Relaxed structures from a DFT study of these cases:
- a single Mo adatom on α-cristobalite SiO2(101) with 4.9 F per nm²
- a 2-atom Mo cluster on α-cristobalite SiO2(101) with 4.9 F per nm²
- a 3-atom Mo cluster on α-cristobalite SiO2(101) with 4.9 F per nm²
- a 4-atom Mo cluster on α-cristobalite SiO2(101) with 4.9 F per nm²
- a 5-atom Mo cluster on α-cristobalite SiO2(101) with 4.9 F per nm²
- a 6-atom Mo cluster on α-cristobalite SiO2(101) with 4.9 F per nm²

They can include metastable forms and reference structures, such as a clean host or a free molecule. Learned potentials proposed many of the starting structures, and made any amorphous part.

A slab (F8H8Mo5O56Si32), relaxed in PBEsol with the first 40 atoms held:
109
Lattice="12.8567 0 0 -2.0524 12.6918 0 0 0 26.7" pbc="T T F"
H 7.08 2.814 2
H 3.353 5.987 2
H -0.375 9.16 2
H 8.755 12.333 2
H 1.73 0.184 2.474
H 10.859 3.357 2.474
H 7.132 6.53 2.474
H 3.405 9.703 2.474
O 5.86 1.102 3.332
O 2.133 4.275 3.332
O 11.262 7.448 3.332
O 7.535 10.621 3.332
Si 6.589 2.542 3.355
Si 2.862 5.715 3.355
Si -0.866 8.888 3.355
Si 8.264 12.061 3.355
Si 2.254 0.294 3.843
O 9.267 0.518 3.774
Si 11.383 3.467 3.843
O 5.539 3.691 3.774
Si 7.656 6.64 3.843
O 1.812 6.864 3.774
Si 3.929 9.813 3.843
O 10.941 10.037 3.774
O 0 2.816 3.898
O 9.129 5.989 3.898
O 5.402 9.162 3.898
O 1.675 12.335 3.898
Si 5.232 0.017 4.345
O 2.383 1.84 4.29
Si 1.505 3.19 4.345
O 11.512 5.013 4.29
Si 10.634 6.363 4.345
O 7.785 8.186 4.29
Si 6.907 9.536 4.345
O 4.058 11.359 4.29
O 7.806 2.578 4.414
O 4.078 5.75 4.414
O 0.351 8.923 4.414
O 9.48 12.096 4.414
Si 9.103 1.714 4.862
O 10.412 2.675 4.882
Si 5.38 4.89 4.858
O 6.687 5.849 4.883
Si 1.653 8.064 4.859
O 2.96 9.021 4.884
Si 10.779 11.239 4.851
O -0.769 12.194 4.884
O 5.277 0.629 5.847
O 1.551 3.815 5.845
O 10.65 6.995 5.85
O 6.93 10.192 5.823
O 10.558 10.647 6.345
O 8.897 1.121 6.356
O 5.189 4.306 6.36
O 1.466 7.472 6.358
Si 6.442 9.934 7.342
Si 4.856 0.381 7.398
O 0.348 2.058 7.37
Si 1.057 3.512 7.356
O 9.478 5.226 7.377
Si 10.186 6.678 7.369
O 5.773 8.455 7.398
O 2.049 11.638 7.477
O -0.095 10.136 7.72
O 11.05 0.588 7.819
Si 9.557 1.232 7.834
O 3.774 1.529 7.8
Si 5.844 4.452 7.84
O -0.024 4.635 7.8
Si 2.116 7.61 7.842
Si -1.573 10.774 7.792
O 5.398 11.05 7.804
O 7.316 3.777 7.873
O 3.61 6.977 7.864
O 9.109 7.775 7.898
Si 12.536 0.948 8.331
O 9.72 2.784 8.296
O 6.015 6.005 8.276
Si 5.109 7.337 8.344
O 2.231 9.143 8.333
O 7.769 9.998 8.286
O -1.462 12.309 8.293
O 6.118 0.5 8.393
O 2.289 3.596 8.402
Si 8.819 4.118 8.35
O 11.442 6.763 8.387
Si 1.353 10.498 8.369
Si 3.59 2.741 8.847
Si -0.143 5.871 8.837
Si 9.008 9.115 8.784
O 8.65 0.441 8.916
O 4.886 3.704 8.904
O 1.192 6.773 8.876
O 10.387 9.931 8.855
Si 5.099 12.08 9.073
F 3.698 11.085 9.734
F 12.492 1.495 9.816
F 8.816 4.673 9.834
F 5.101 7.856 9.845
F 1.079 10.958 9.858
F 3.352 2.192 10.308
F -0.392 5.336 10.299
F 8.667 8.733 10.324
Mo 6.68 12.438 10.979
Mo 7.187 10.314 11.466
Mo 4.722 11.195 11.641
Mo 7.182 0.044 13.14
Mo 6.765 11.206 13.512

A slab (F8H8Mo5O56Si32), relaxed in rev-vdW-DF2 with the first 40 atoms held:
109
Lattice="12.8567 0 0 -2.0524 12.6918 0 0 0 26.7" pbc="T T F"
H 7.08 2.814 2
H 3.353 5.987 2
H -0.375 9.16 2
H 8.755 12.333 2
H 1.73 0.184 2.474
H 10.859 3.357 2.474
H 7.132 6.53 2.474
H 3.405 9.703 2.474
O 5.86 1.102 3.332
O 2.133 4.275 3.332
O 11.262 7.448 3.332
O 7.535 10.621 3.332
Si 6.589 2.542 3.355
Si 2.862 5.715 3.355
Si -0.866 8.888 3.355
Si 8.264 12.061 3.355
Si 2.254 0.294 3.843
O 9.267 0.518 3.774
Si 11.383 3.467 3.843
O 5.539 3.691 3.774
Si 7.656 6.64 3.843
O 1.812 6.864 3.774
Si 3.929 9.813 3.843
O 10.941 10.037 3.774
O 0 2.816 3.898
O 9.129 5.989 3.898
O 5.402 9.162 3.898
O 1.675 12.335 3.898
Si 5.232 0.017 4.345
O 2.383 1.84 4.29
Si 1.505 3.19 4.345
O 11.512 5.013 4.29
Si 10.634 6.363 4.345
O 7.785 8.186 4.29
Si 6.907 9.536 4.345
O 4.058 11.359 4.29
O 7.806 2.578 4.414
O 4.078 5.75 4.414
O 0.351 8.923 4.414
O 9.48 12.096 4.414
Si 9.102 1.711 4.867
O 10.414 2.674 4.892
Si 5.378 4.887 4.865
O 6.688 5.848 4.893
Si 1.652 8.061 4.866
O 2.962 9.02 4.894
Si 10.777 11.236 4.857
O -0.767 12.192 4.894
O 5.275 0.641 5.847
O 1.553 3.828 5.844
O 10.655 7.008 5.848
O 6.933 10.202 5.823
O 10.542 10.629 6.346
O 8.887 1.101 6.355
O 5.181 4.288 6.363
O 1.456 7.452 6.36
O 0.347 2.041 7.336
Si 1.04 3.508 7.349
O 9.46 5.215 7.337
Si 6.426 9.932 7.338
Si 4.835 0.376 7.392
Si 10.165 6.674 7.359
O 5.76 8.444 7.37
O 2.041 11.619 7.451
O -0.102 10.098 7.707
O 11.053 0.555 7.809
Si 9.56 1.211 7.831
O 3.737 1.515 7.796
Si 5.842 4.428 7.846
O -0.057 4.62 7.794
Si 2.11 7.584 7.848
Si -1.58 10.747 7.793
O 5.372 11.042 7.805
O 7.314 3.743 7.876
O 3.605 6.945 7.868
O 9.075 7.767 7.88
Si 12.544 0.93 8.31
O 9.74 2.773 8.276
Si 8.826 4.102 8.329
O 6.022 5.987 8.272
Si 5.111 7.322 8.329
O 2.233 9.124 8.332
O 7.741 9.992 8.307
O -1.45 12.288 8.284
O 6.092 0.499 8.399
O 2.264 3.591 8.413
O 11.409 6.75 8.399
Si 1.348 10.478 8.352
Si -0.171 5.854 8.841
Si 8.983 9.097 8.79
O 8.647 0.435 8.918
Si 3.566 2.727 8.853
O 4.872 3.683 8.908
O 1.172 6.751 8.878
O 10.369 9.912 8.857
Si 5.08 12.078 9.077
F 3.68 11.063 9.74
F 12.502 1.498 9.794
F 8.838 4.678 9.812
F 5.112 7.863 9.83
F 1.058 10.959 9.839
F 3.329 2.166 10.315
F -0.419 5.304 10.305
F 8.649 8.697 10.328
Mo 6.648 12.447 11.006
Mo 7.159 10.324 11.539
Mo 4.664 11.201 11.689
Mo 7.114 0.095 13.158
Mo 6.71 11.252 13.581

A slab (F8H8Mo6O56Si32), relaxed in r2SCAN+rVV10 with the first 40 atoms held:
110
Lattice="12.8567 0 0 -2.0524 12.6918 0 0 0 26.7" pbc="T T F"
H 7.08 2.814 2
H 3.353 5.987 2
H -0.375 9.16 2
H 8.755 12.333 2
H 1.73 0.184 2.474
H 10.859 3.357 2.474
H 7.132 6.53 2.474
H 3.405 9.703 2.474
O 5.86 1.102 3.332
O 2.133 4.275 3.332
O 11.262 7.448 3.332
O 7.535 10.621 3.332
Si 6.589 2.542 3.355
Si 2.862 5.715 3.355
Si -0.866 8.888 3.355
Si 8.264 12.061 3.355
Si 2.254 0.294 3.843
O 9.267 0.518 3.774
Si 11.383 3.467 3.843
O 5.539 3.691 3.774
Si 7.656 6.64 3.843
O 1.812 6.864 3.774
Si 3.929 9.813 3.843
O 10.941 10.037 3.774
O 0 2.816 3.898
O 9.129 5.989 3.898
O 5.402 9.162 3.898
O 1.675 12.335 3.898
Si 5.232 0.017 4.345
O 2.383 1.84 4.29
Si 1.505 3.19 4.345
O 11.512 5.013 4.29
Si 10.634 6.363 4.345
O 7.785 8.186 4.29
Si 6.907 9.536 4.345
O 4.058 11.359 4.29
O 7.806 2.578 4.414
O 4.078 5.75 4.414
O 0.351 8.923 4.414
O 9.48 12.096 4.414
Si 9.101 1.721 4.839
Si 1.651 8.067 4.847
Si 10.775 11.238 4.84
O 10.407 2.671 4.866
Si 5.372 4.885 4.856
O 6.677 5.845 4.862
O 2.954 9.023 4.867
O -0.773 12.185 4.869
O 5.293 0.643 5.816
O 1.566 3.805 5.84
O 10.68 6.997 5.832
O 6.926 10.179 5.835
O 8.88 1.131 6.326
O 5.163 4.293 6.338
O 10.541 10.628 6.315
O 1.464 7.522 6.356
Si 4.771 0.479 7.324
O 9.426 5.24 7.289
Si 10.147 6.681 7.32
O 5.707 8.436 7.33
Si 6.437 9.869 7.339
O 0.331 2.115 7.383
Si 1.092 3.545 7.367
O 1.992 11.718 7.456
O 11.056 0.638 7.725
O 3.794 1.677 7.659
O 0.023 4.711 7.738
Si 9.588 1.279 7.77
O 7.284 3.778 7.826
Si 5.786 4.413 7.826
Si 2.076 7.673 7.845
O 9.074 7.803 7.76
O -0.168 10.167 7.763
Si -1.67 10.768 7.785
O 3.55 7.03 7.911
O 5.383 10.987 7.853
O 9.689 2.817 8.237
O 5.949 5.984 8.215
O 6.085 0.497 8.278
Si 12.527 0.985 8.305
Si 8.78 4.143 8.272
Si 5.08 7.322 8.311
O 2.197 9.231 8.302
Si 1.293 10.557 8.293
O -1.562 12.295 8.26
O 2.282 3.617 8.44
O 11.359 6.728 8.383
O 7.682 9.92 8.364
O 8.684 0.451 8.827
Si -0.172 5.905 8.793
Si 8.953 9.03 8.796
O 10.29 9.92 8.821
Si 5.272 12.31 8.75
O 4.883 3.662 8.91
O 1.096 6.897 8.857
Si 3.332 2.485 9.055
F 2.136 1.268 9.402
F 8.786 4.719 9.738
F 12.338 1.484 9.785
F 5.141 7.888 9.782
F 1.12 11.089 9.803
F -0.368 5.329 10.242
F 8.719 8.488 10.248
F 4.992 11.876 10.282
Mo 5.035 2.636 10.793
Mo 3.411 0.474 11.147
Mo 5.629 0.368 11.761
Mo 3.337 3.014 12.194
Mo 3.453 0.874 13.424
Mo 5.416 2.057 13.377

A slab (F8H8Mo6O56Si32), relaxed in r2SCAN+rVV10 with the first 40 atoms held:
110
Lattice="12.8567 0 0 -2.0524 12.6918 0 0 0 26.7" pbc="T T F"
H 7.08 2.814 2
H 3.353 5.987 2
H -0.375 9.16 2
H 8.755 12.333 2
H 1.73 0.184 2.474
H 10.859 3.357 2.474
H 7.132 6.53 2.474
H 3.405 9.703 2.474
O 5.86 1.102 3.332
O 2.133 4.275 3.332
O 11.262 7.448 3.332
O 7.535 10.621 3.332
Si 6.589 2.542 3.355
Si 2.862 5.715 3.355
Si -0.866 8.888 3.355
Si 8.264 12.061 3.355
Si 2.254 0.294 3.843
O 9.267 0.518 3.774
Si 11.383 3.467 3.843
O 5.539 3.691 3.774
Si 7.656 6.64 3.843
O 1.812 6.864 3.774
Si 3.929 9.813 3.843
O 10.941 10.037 3.774
O 0 2.816 3.898
O 9.129 5.989 3.898
O 5.402 9.162 3.898
O 1.675 12.335 3.898
Si 5.232 0.017 4.345
O 2.383 1.84 4.29
Si 1.505 3.19 4.345
O 11.512 5.013 4.29
Si 10.634 6.363 4.345
O 7.785 8.186 4.29
Si 6.907 9.536 4.345
O 4.058 11.359 4.29
O 7.806 2.578 4.414
O 4.078 5.75 4.414
O 0.351 8.923 4.414
O 9.48 12.096 4.414
Si 9.103 1.718 4.843
Si 5.373 4.892 4.842
Si 1.646 8.06 4.849
Si 10.782 11.241 4.837
O 10.406 2.672 4.868
O 6.677 5.847 4.866
O 2.951 9.019 4.861
O -0.773 12.196 4.865
O 5.259 0.681 5.825
O 1.54 3.832 5.818
O 10.685 6.993 5.826
O 6.939 10.115 5.861
O 8.905 1.087 6.316
O 5.157 4.299 6.329
O 1.44 7.467 6.328
O 10.601 10.661 6.33
Si 4.742 0.421 7.329
Si 1.02 3.707 7.34
Si 10.183 6.77 7.343
O 1.919 11.701 7.322
O 9.345 5.383 7.383
O 5.575 8.474 7.403
Si 6.375 9.873 7.353
O 0.232 2.29 7.456
O 0.128 4.963 7.717
O 9.143 7.98 7.679
O 5.359 11.061 7.738
Si 9.532 1.274 7.794
O 3.699 1.549 7.818
O 7.302 3.839 7.794
Si 5.829 4.466 7.789
Si 1.999 7.675 7.826
Si -1.629 10.896 7.799
O 11.025 0.664 7.857
O 3.453 6.947 7.935
O -0.176 10.204 7.916
O 2.286 9.255 8.117
O 9.621 2.825 8.183
O 5.908 6.021 8.219
O -1.464 12.461 8.153
Si 12.512 1.077 8.324
O 2.314 3.699 8.313
Si 8.799 4.191 8.298
Si 4.964 7.313 8.331
Si 1.353 10.547 8.28
O 5.977 0.449 8.366
O 11.36 6.85 8.416
O 7.577 9.895 8.448
Si 8.972 9.157 8.746
O 8.589 0.485 8.837
Si 3.555 2.826 8.782
O 10.203 10.185 8.828
Si 5.211 12.272 8.791
O 4.916 3.667 8.853
O 0.926 7.177 8.903
Si -0.393 5.744 9.103
F 11.092 4.561 9.314
F 12.509 1.479 9.846
F 8.622 4.637 9.824
F 4.997 7.789 9.846
F 1.427 11.033 9.783
F 8.949 8.52 10.217
F 4.976 11.695 10.231
F 3.256 2.366 10.283
Mo 0.863 7.606 10.992
Mo 11.1 7.414 11.237
Mo 10.608 5.417 11.447
Mo 0.283 5.497 11.506
Mo 2.924 6.324 11.596
Mo 2.443 4.319 11.835

A slab (F8H8Mo6O56Si32), relaxed in r2SCAN+rVV10 with the first 40 atoms held:
110
Lattice="12.8567 0 0 -2.0524 12.6918 0 0 0 26.7" pbc="T T F"
H 7.08 2.814 2
H 3.353 5.987 2
H -0.375 9.16 2
H 8.755 12.333 2
H 1.73 0.184 2.474
H 10.859 3.357 2.474
H 7.132 6.53 2.474
H 3.405 9.703 2.474
O 5.86 1.102 3.332
O 2.133 4.275 3.332
O 11.262 7.448 3.332
O 7.535 10.621 3.332
Si 6.589 2.542 3.355
Si 2.862 5.715 3.355
Si -0.866 8.888 3.355
Si 8.264 12.061 3.355
Si 2.254 0.294 3.843
O 9.267 0.518 3.774
Si 11.383 3.467 3.843
O 5.539 3.691 3.774
Si 7.656 6.64 3.843
O 1.812 6.864 3.774
Si 3.929 9.813 3.843
O 10.941 10.037 3.774
O 0 2.816 3.898
O 9.129 5.989 3.898
O 5.402 9.162 3.898
O 1.675 12.335 3.898
Si 5.232 0.017 4.345
O 2.383 1.84 4.29
Si 1.505 3.19 4.345
O 11.512 5.013 4.29
Si 10.634 6.363 4.345
O 7.785 8.186 4.29
Si 6.907 9.536 4.345
O 4.058 11.359 4.29
O 7.806 2.578 4.414
O 4.078 5.75 4.414
O 0.351 8.923 4.414
O 9.48 12.096 4.414
Si 9.096 1.721 4.839
Si 1.65 8.065 4.849
Si 10.775 11.233 4.838
O 10.406 2.669 4.869
Si 5.372 4.882 4.861
O 6.671 5.852 4.856
O 2.952 9.024 4.867
O -0.776 12.187 4.871
O 5.26 0.649 5.82
O 10.703 7.059 5.803
O 6.955 10.22 5.817
O 1.557 3.775 5.858
O 8.848 1.12 6.319
O 5.194 4.288 6.349
O 10.561 10.571 6.297
O 1.477 7.504 6.357
O 5.766 8.44 7.249
Si 4.75 0.448 7.331
O 7.612 4.016 7.321
Si 10.348 6.743 7.339
Si 6.483 9.871 7.316
O 0.236 2.1 7.364
Si 1.05 3.503 7.372
O 9.913 5.205 7.413
O 2.014 11.666 7.451
O 11.014 0.527 7.671
O 3.723 1.597 7.716
Si 6.081 4.429 7.71
Si 9.574 1.23 7.754
O 0.049 4.718 7.765
O 3.657 7.005 7.787
Si 2.178 7.631 7.812
O 9.163 7.722 7.838
O -0.138 10.134 7.771
Si -1.645 10.725 7.762
O 5.419 10.962 7.863
O 6.091 6.007 8.124
O 9.757 2.752 8.236
Si 8.969 4.15 8.157
Si 5.176 7.301 8.222
O -1.573 12.267 8.182
O 6.075 0.459 8.273
Si 12.468 0.921 8.254
O 11.63 6.96 8.297
O 2.252 9.185 8.287
O 7.734 9.875 8.333
Si 1.331 10.499 8.292
O 2.205 3.463 8.497
O 8.664 0.443 8.837
Si -0.058 5.957 8.783
Si 8.994 8.997 8.812
O 10.326 9.896 8.822
Si 5.266 12.284 8.753
O 5.629 3.543 8.926
O 1.311 6.796 8.882
Si 3.131 2.249 9.149
F 2.012 1.049 9.45
F 8.688 4.647 9.627
F 12.265 1.393 9.744
F 5.197 7.865 9.697
F 1.182 11.005 9.817
F -0.388 5.43 10.229
F 8.736 8.513 10.281
F 4.986 11.836 10.284
Mo 5.141 2.503 10.544
Mo 3.451 0.382 11.223
Mo 5.675 0.335 11.774
Mo 3.422 3.066 11.913
Mo 5.49 2.255 13.136
Mo 3.534 1.071 13.41

A slab (F8H8Mo6O56Si32), relaxed in r2SCAN+rVV10 with the first 40 atoms held:
110
Lattice="12.8567 0 0 -2.0524 12.6918 0 0 0 26.7" pbc="T T F"
H 7.08 2.814 2
H 3.353 5.987 2
H -0.375 9.16 2
H 8.755 12.333 2
H 1.73 0.184 2.474
H 10.859 3.357 2.474
H 7.132 6.53 2.474
H 3.405 9.703 2.474
O 5.86 1.102 3.332
O 2.133 4.275 3.332
O 11.262 7.448 3.332
O 7.535 10.621 3.332
Si 6.589 2.542 3.355
Si 2.862 5.715 3.355
Si -0.866 8.888 3.355
Si 8.264 12.061 3.355
Si 2.254 0.294 3.843
O 9.267 0.518 3.774
Si 11.383 3.467 3.843
O 5.539 3.691 3.774
Si 7.656 6.64 3.843
O 1.812 6.864 3.774
Si 3.929 9.813 3.843
O 10.941 10.037 3.774
O 0 2.816 3.898
O 9.129 5.989 3.898
O 5.402 9.162 3.898
O 1.675 12.335 3.898
Si 5.232 0.017 4.345
O 2.383 1.84 4.29
Si 1.505 3.19 4.345
O 11.512 5.013 4.29
Si 10.634 6.363 4.345
O 7.785 8.186 4.29
Si 6.907 9.536 4.345
O 4.058 11.359 4.29
O 7.806 2.578 4.414
O 4.078 5.75 4.414
O 0.351 8.923 4.414
O 9.48 12.096 4.414
Si 9.096 1.72 4.837
Si 1.653 8.07 4.844
Si 10.777 11.241 4.842
O 10.41 2.666 4.868
Si 5.377 4.887 4.85
O 6.679 5.849 4.861
O 2.955 9.023 4.866
O -0.774 12.191 4.87
O 5.282 0.681 5.811
O 6.939 10.17 5.832
O 1.542 3.718 5.869
O 10.689 6.97 5.852
O 8.826 1.123 6.307
O 5.174 4.288 6.322
O 10.564 10.659 6.334
O 1.466 7.529 6.355
Si 4.7 0.471 7.299
O 9.414 5.23 7.314
Si 10.13 6.671 7.339
O 5.679 8.43 7.309
Si 6.39 9.88 7.321
O 1.891 11.71 7.265
Si 1.074 3.558 7.4
O 0.221 2.191 7.625
O 10.973 0.591 7.676
O 3.667 1.623 7.694
O 0.042 4.787 7.665
O 5.332 11.015 7.748
Si 9.489 1.24 7.769
O 7.273 3.778 7.84
Si 5.773 4.4 7.823
Si 2.084 7.713 7.839
O 9.085 7.826 7.758
Si -1.693 10.794 7.823
O 3.536 7.039 7.938
O -0.203 10.174 7.874
O 9.664 2.779 8.233
O 5.926 5.972 8.218
Si 1.301 10.598 8.24
Si 12.389 0.949 8.349
Si 8.768 4.119 8.293
Si 5.077 7.323 8.315
O 2.207 9.276 8.267
O -1.564 12.345 8.293
O 5.928 0.408 8.351
O 2.289 3.704 8.446
O 11.322 6.699 8.447
O 7.62 9.911 8.37
O 8.56 0.443 8.812
O 4.841 3.626 8.838
Si -0.153 5.943 8.753
Si 8.905 9.047 8.797
O 10.216 9.985 8.835
Si 5.162 12.246 8.79
O 1.07 6.975 8.855
Si 3.521 2.625 9.07
F 1.268 11.268 9.706
F 8.824 4.689 9.759
F 5.164 7.896 9.779
F 11.949 1.188 9.888
F -0.169 5.221 10.182
F 8.696 8.483 10.244
F 4.937 11.659 10.224
Mo 2.55 0.731 10.583
Mo 1.654 3.444 10.812
F 6.011 1.899 11.442
Mo 4.103 2.119 11.504
Mo 0.506 1.744 11.697
Mo 2.438 3.31 13.005
Mo 2.28 1.021 13.072

A slab (F8H8Mo6O56Si32), relaxed in r2SCAN+rVV10 with the first 40 atoms held:
110
Lattice="12.8567 0 0 -2.0524 12.6918 0 0 0 26.7" pbc="T T F"
H 7.08 2.814 2
H 3.353 5.987 2
H -0.375 9.16 2
H 8.755 12.333 2
H 1.73 0.184 2.474
H 10.859 3.357 2.474
H 7.132 6.53 2.474
H 3.405 9.703 2.474
O 5.86 1.102 3.332
O 2.133 4.275 3.332
O 11.262 7.448 3.332
O 7.535 10.621 3.332
Si 6.589 2.542 3.355
Si 2.862 5.715 3.355
Si -0.866 8.888 3.355
Si 8.264 12.061 3.355
Si 2.254 0.294 3.843
O 9.267 0.518 3.774
Si 11.383 3.467 3.843
O 5.539 3.691 3.774
Si 7.656 6.64 3.843
O 1.812 6.864 3.774
Si 3.929 9.813 3.843
O 10.941 10.037 3.774
O 0 2.816 3.898
O 9.129 5.989 3.898
O 5.402 9.162 3.898
O 1.675 12.335 3.898
Si 5.232 0.017 4.345
O 2.383 1.84 4.29
Si 1.505 3.19 4.345
O 11.512 5.013 4.29
Si 10.634 6.363 4.345
O 7.785 8.186 4.29
Si 6.907 9.536 4.345
O 4.058 11.359 4.29
O 7.806 2.578 4.414
O 4.078 5.75 4.414
O 0.351 8.923 4.414
O 9.48 12.096 4.414
Si 9.106 1.722 4.833
Si 5.378 4.895 4.84
Si 1.649 8.067 4.846
Si 10.775 11.23 4.841
O 10.403 2.68 4.863
O 6.68 5.851 4.862
O 2.954 9.022 4.863
O -0.773 12.176 4.856
O 5.243 0.664 5.834
O 10.698 7.012 5.824
O 6.951 10.196 5.82
O 1.512 3.769 5.853
O 8.918 1.114 6.317
O 5.199 4.317 6.332
O 1.473 7.499 6.346
O 10.588 10.531 6.291
Si 10.162 6.859 7.331
Si 6.417 10.031 7.327
Si 4.766 0.525 7.372
Si 0.983 3.639 7.382
O 9.32 5.492 7.417
O 5.601 8.646 7.404
O 1.945 11.805 7.505
O 0.127 2.315 7.617
Si 9.624 1.394 7.74
O 0.036 4.925 7.672
O 9.197 8.107 7.677
Si -1.589 10.906 7.708
O 5.456 11.26 7.721
O 3.789 1.728 7.805
Si 5.83 4.578 7.798
Si 2.101 7.725 7.82
O -1.426 12.474 7.804
O 7.284 3.89 7.903
O 3.562 7.045 7.913
O -0.149 10.186 7.867
O 11.039 0.694 7.968
O 9.721 2.978 8.036
O 6.016 6.156 8.103
O 2.28 9.294 8.164
Si 8.797 4.258 8.298
Si 5.068 7.436 8.315
O 6.05 0.611 8.357
O 2.256 3.775 8.385
O 11.367 6.904 8.401
O 7.65 10.063 8.371
Si 1.338 10.587 8.351
Si -0.065 1.026 8.654
Si 3.554 2.945 8.843
Si -0.168 6.061 8.784
Si 8.975 9.261 8.767
Si 5.284 12.45 8.795
O 8.66 0.696 8.889
O 4.838 3.923 8.87
O 1.106 7.04 8.888
O 10.274 10.26 8.878
F 1.451 1.37 9.465
F 8.882 4.654 9.822
F 5.133 7.882 9.823
F 1.312 10.985 9.874
Mo 10.932 0.573 10.21
F -0.385 5.423 10.206
F 8.836 8.635 10.203
F 5.054 11.851 10.227
F 3.465 2.478 10.348
Mo 10.13 11.554 10.867
Mo 0.453 1.216 11.457
Mo 11.238 1.867 12.339
Mo 8.563 12.368 12.754
Mo 10.807 12.461 13.162

A slab (F8H8Mo6O56Si32), relaxed in PBEsol with the first 40 atoms held:
110
Lattice="12.8567 0 0 -2.0524 12.6918 0 0 0 26.7" pbc="T T F"
H 7.08 2.814 2
H 3.353 5.987 2
H -0.375 9.16 2
H 8.755 12.333 2
H 1.73 0.184 2.474
H 10.859 3.357 2.474
H 7.132 6.53 2.474
H 3.405 9.703 2.474
O 5.86 1.102 3.332
O 2.133 4.275 3.332
O 11.262 7.448 3.332
O 7.535 10.621 3.332
Si 6.589 2.542 3.355
Si 2.862 5.715 3.355
Si -0.866 8.888 3.355
Si 8.264 12.061 3.355
Si 2.254 0.294 3.843
O 9.267 0.518 3.774
Si 11.383 3.467 3.843
O 5.539 3.691 3.774
Si 7.656 6.64 3.843
O 1.812 6.864 3.774
Si 3.929 9.813 3.843
O 10.941 10.037 3.774
O 0 2.816 3.898
O 9.129 5.989 3.898
O 5.402 9.162 3.898
O 1.675 12.335 3.898
Si 5.232 0.017 4.345
O 2.383 1.84 4.29
Si 1.505 3.19 4.345
O 11.512 5.013 4.29
Si 10.634 6.363 4.345
O 7.785 8.186 4.29
Si 6.907 9.536 4.345
O 4.058 11.359 4.29
O 7.806 2.578 4.414
O 4.078 5.75 4.414
O 0.351 8.923 4.414
O 9.48 12.096 4.414
Si 9.106 1.717 4.857
O 10.413 2.673 4.885
Si 5.377 4.892 4.854
O 6.684 5.85 4.883
Si 1.649 8.059 4.863
O 2.957 9.021 4.879
Si 10.784 11.24 4.85
O -0.766 12.197 4.883
O 5.252 0.671 5.841
O 1.532 3.831 5.829
O 10.686 6.981 5.84
O 6.95 10.123 5.868
O 8.907 1.095 6.342
O 5.16 4.3 6.349
O 1.446 7.472 6.357
O 10.597 10.661 6.352
Si 4.749 0.426 7.359
Si 1.014 3.693 7.36
O 9.35 5.38 7.435
Si 10.2 6.762 7.37
O 5.595 8.474 7.411
Si 6.398 9.877 7.37
O 1.915 11.705 7.383
O 0.26 2.257 7.486
O 0.069 4.921 7.74
O 9.157 7.979 7.701
Si 9.543 1.279 7.826
O 7.322 3.814 7.805
Si 5.855 4.469 7.808
Si -1.624 10.88 7.829
O 5.368 11.063 7.761
O 11.034 0.646 7.881
O 3.707 1.566 7.852
Si 2.029 7.673 7.858
O -0.169 10.174 7.935
O 3.486 6.94 7.956
O 9.65 2.827 8.245
O 5.957 6.027 8.245
O 2.308 9.255 8.173
O -1.441 12.444 8.206
O 2.319 3.731 8.332
Si 1.351 10.54 8.337
O 5.993 0.464 8.397
Si 12.521 1.057 8.369
Si 8.806 4.191 8.371
O 11.396 6.86 8.435
Si 4.999 7.317 8.363
O 7.594 9.904 8.477
Si 3.564 2.856 8.81
Si 8.984 9.142 8.793
Si 5.223 12.272 8.825
O 8.607 0.486 8.885
O 4.933 3.693 8.897
O 10.22 10.176 8.881
O 0.978 7.141 8.96
Si -0.382 5.738 9.142
F 10.996 4.597 9.435
F 12.506 1.465 9.898
F 8.541 4.62 9.893
F 5.043 7.803 9.882
F 1.401 11.011 9.853
F 3.259 2.399 10.33
F 8.942 8.502 10.264
F 4.978 11.697 10.275
Mo 0.979 7.513 11.047
Mo 11.335 7.355 11.292
Mo 0.387 5.369 11.488
Mo 10.796 5.382 11.533
Mo 2.994 6.172 11.648
Mo 2.514 4.205 11.935
